Relaxed structures: CaSb15Te12

A second Ca atom was put on Sb sites at different distances from the first, in Ca-doped Sb4Te3. All runs used one cell of 28 atoms, in which the atoms and the lattice relaxed.

CaSb15Te12 (R3m), relaxed in r2SCAN:
{"group": "R3m", "cell": {"a": 8.624, "c": 43.339}, "sites": [["Ca", "3a", 0, 0, 0.7081], ["Sb", "3a", 0, 0, 0.1499], ["Sb", "3a", 0, 0, 0.2839], ["Sb", "3a", 0, 0, 0.8507], ["Sb", "9b", 0.0004, 0.5002, 0.8515], ["Sb", "9b", 0.0011, 0.5006, 0.1496], ["Sb", "9b", 0.0033, 0.5017, 0.2882], ["Sb", "9b", 0.0071, 0.5036, 0.7148], ["Te", "3a", 0, 0, 0.0007], ["Te", "3a", 0, 0, 0.4196], ["Te", "3a", 0, 0, 0.5819], ["Te", "9b", 0.0027, 0.5014, 0.9983], ["Te", "9b", 0.003, 0.5015, 0.5807], ["Te", "9b", 0.168, 0.336, 0.7519]]}

CaSb15Te12 (R3m), relaxed in PBEsol:
{"group": "R3m", "cell": {"a": 8.565, "c": 41.028}, "sites": [["Ca", "3a", 0, 0, 0.2899], ["Sb", "3a", 0, 0, 0.1482], ["Sb", "3a", 0, 0, 0.7165], ["Sb", "3a", 0, 0, 0.852], ["Sb", "9b", 0.167, 0.3339, 0.1852], ["Sb", "9b", 0.1672, 0.3344, 0.481], ["Sb", "9b", 0.1676, 0.3352, 0.0472], ["Sb", "9b", 0.1692, 0.3383, 0.6171], ["Te", "3a", 0, 0, 0.4227], ["Te", "3a", 0, 0, 0.5764], ["Te", "3a", 0, 0, 0.9996], ["Te", "9b", 0.1669, 0.3337, 0.9105], ["Te", "9b", 0.1681, 0.3362, 0.7563], ["Te", "9b", 0.169, 0.338, 0.3343]]}

CaSb7Te6 (Pm), close pair, relaxed in r2SCAN:
{"group": "Pm", "cell": {"a": 7.515, "b": 4.312, "c": 14.577, "beta": 100.58}, "sites": [["Ca", "1a", 0.7135, 0, 0.1278], ["Sb", "1a", 0.1495, 0, 0.4484], ["Sb", "1a", 0.2855, 0, 0.8456], ["Sb", "1a", 0.8538, 0, 0.5523], ["Sb", "1b", 0.2041, 0.5, 0.1591], ["Sb", "1b", 0.3526, 0.5, 0.5551], ["Sb", "1b", 0.6463, 0.5, 0.4489], ["Sb", "1b", 0.7851, 0.5, 0.872], ["Te", "1a", 0.0045, 0, 0.9974], ["Te", "1a", 0.4214, 0, 0.2624], ["Te", "1a", 0.5833, 0, 0.7416], ["Te", "1b", 0.0751, 0.5, 0.7352], ["Te", "1b", 0.5015, 0.5, 0.9915], ["Te", "1b", 0.9238, 0.5, 0.2627]]}

CaSb7Te6 (Pm), close pair, relaxed in PBEsol:
{"group": "Pm", "cell": {"a": 7.422, "b": 4.274, "c": 13.97, "beta": 100.48}, "sites": [["Ca", "1a", 0.7155, 0, 0.133], ["Sb", "1a", 0.148, 0, 0.4445], ["Sb", "1a", 0.2853, 0, 0.8483], ["Sb", "1a", 0.8536, 0, 0.5553], ["Sb", "1b", 0.2084, 0.5, 0.1572], ["Sb", "1b", 0.352, 0.5, 0.5577], ["Sb", "1b", 0.6457, 0.5, 0.445], ["Sb", "1b", 0.7854, 0.5, 0.8634], ["Te", "1a", 0.0062, 0, 0.998], ["Te", "1a", 0.4249, 0, 0.2703], ["Te", "1a", 0.5807, 0, 0.732], ["Te", "1b", 0.0726, 0.5, 0.7294], ["Te", "1b", 0.4971, 0.5, 0.9949], ["Te", "1b", 0.9246, 0.5, 0.2712]]}

CaSb7Te6 (Cm), middle pair, relaxed in r2SCAN:
{"group": "Cm", "cell": {"a": 15.083, "b": 8.648, "c": 15.17, "beta": 108.97}, "sites": [["Ca", "2a", 0.2937, 0, 0.8681], ["Ca", "2a", 0.3641, 0, 0.6007], ["Sb", "2a", 0.1474, 0.5, 0.4413], ["Sb", "2a", 0.1573, 0, 0.4469], ["Sb", "2a", 0.2194, 0.5, 0.1486], ["Sb", "2a", 0.22, 0, 0.1574], ["Sb", "2a", 0.299, 0.5, 0.889], ["Sb", "2a", 0.3495, 0.5, 0.5349], ["Sb", "4b", 0.0269, 0.2503, 0.843], ["Sb", "4b", 0.0913, 0.2424, 0.5359], ["Sb", "4b", 0.3943, 0.2373, 0.4444], ["Sb", "4b", 0.459, 0.2502, 0.1335], ["Te", "2a", 0.0022, 0.5, 0.0029], ["Te", "2a", 0.0788, 0.5, 0.7353], ["Te", "2a", 0.0797, 0, 0.7374], ["Te", "2a", 0.4198, 0, 0.2591], ["Te", "2a", 0.4201, 0.5, 0.2594], ["Te", "2a", 0.4984, 0.5, 0.9976], ["Te", "4b", 0.1683, 0.2499, 0.261], ["Te", "4b", 0.2532, 0.2522, 0.0027], ["Te", "4b", 0.3322, 0.2562, 0.7402]]}

CaSb7Te6 (Cm), middle pair, relaxed in PBEsol:
{"group": "Cm", "cell": {"a": 14.822, "b": 8.552, "c": 14.58, "beta": 109.5}, "sites": [["Ca", "2a", 0.2924, 0, 0.8635], ["Ca", "2a", 0.3635, 0, 0.5962], ["Sb", "2a", 0.1476, 0.5, 0.4432], ["Sb", "2a", 0.1529, 0, 0.4399], ["Sb", "2a", 0.2174, 0, 0.1517], ["Sb", "2a", 0.219, 0.5, 0.1489], ["Sb", "2a", 0.2939, 0.5, 0.8763], ["Sb", "2a", 0.353, 0.5, 0.543], ["Sb", "4b", 0.0301, 0.2501, 0.8466], ["Sb", "4b", 0.0939, 0.2419, 0.5446], ["Sb", "4b", 0.392, 0.2385, 0.4388], ["Sb", "4b", 0.4618, 0.2532, 0.1412], ["Te", "2a", 0.0003, 0, 0.9959], ["Te", "2a", 0.0039, 0.5, 0.0024], ["Te", "2a", 0.0776, 0, 0.7287], ["Te", "2a", 0.0803, 0.5, 0.7282], ["Te", "2a", 0.423, 0, 0.2676], ["Te", "2a", 0.4255, 0.5, 0.2737], ["Te", "4b", 0.1705, 0.2506, 0.2682], ["Te", "4b", 0.2491, 0.2505, 0.9995], ["Te", "4b", 0.3274, 0.2587, 0.7316]]}

CaSb7Te6 (R3m), far pair, relaxed in r2SCAN:
{"group": "R3m", "cell": {"a": 8.677, "c": 42.939}, "sites": [["Ca", "3a", 0, 0, 0.1346], ["Ca", "3a", 0, 0, 0.2909], ["Sb", "3a", 0, 0, 0.7101], ["Sb", "3a", 0, 0, 0.8533], ["Sb", "9b", 0.001, 0.5005, 0.713], ["Sb", "9b", 0.0085, 0.5042, 0.1543], ["Sb", "9b", 0.0131, 0.5066, 0.8511], ["Sb", "9b", 0.1683, 0.3367, 0.6174], ["Te", "3a", 0, 0, 0.0001], ["Te", "3a", 0, 0, 0.4196], ["Te", "3a", 0, 0, 0.5776], ["Te", "9b", 0.0038, 0.5019, 0.5809], ["Te", "9b", 0.1679, 0.3357, 0.3354], ["Te", "9b", 0.1682, 0.3363, 0.7526]]}

CaSb7Te6 (R3m), far pair, relaxed in PBEsol:
{"group": "R3m", "cell": {"a": 8.574, "c": 41.182}, "sites": [["Ca", "3a", 0, 0, 0.1366], ["Ca", "3a", 0, 0, 0.2891], ["Sb", "3a", 0, 0, 0.7117], ["Sb", "3a", 0, 0, 0.8523], ["Sb", "9b", 0.0017, 0.5008, 0.7143], ["Sb", "9b", 0.0101, 0.505, 0.1517], ["Sb", "9b", 0.0102, 0.5051, 0.8534], ["Sb", "9b", 0.1667, 0.3335, 0.6165], ["Te", "3a", 0, 0, 0.0001], ["Te", "3a", 0, 0, 0.4231], ["Te", "3a", 0, 0, 0.5738], ["Te", "9b", 0.0016, 0.5008, 0.4227], ["Te", "9b", 0.0023, 0.5012, 0.5775], ["Te", "9b", 0.1675, 0.335, 0.335]]}

Sb4Te3 (R3m), relaxed in r2SCAN:
{"group": "R3m", "cell": {"a": 4.316, "c": 43.411}, "sites": [["Sb", "3a", 0, 0, 0.1491], ["Sb", "3a", 0, 0, 0.2877], ["Sb", "3a", 0, 0, 0.7123], ["Sb", "3a", 0, 0, 0.8509], ["Te", "3a", 0, 0, 0], ["Te", "3a", 0, 0, 0.4178], ["Te", "3a", 0, 0, 0.5822]]}

Sb4Te3 (R3m), relaxed in PBEsol:
{"group": "R3m", "cell": {"a": 4.3, "c": 40.57}, "sites": [["Sb", "3a", 0, 0, 0.1477], ["Sb", "3a", 0, 0, 0.2854], ["Sb", "3a", 0, 0, 0.7146], ["Sb", "3a", 0, 0, 0.8523], ["Te", "3a", 0, 0, 0.423], ["Te", "3a", 0, 0, 0.577], ["Te", "3a", 0, 0, 0]]}
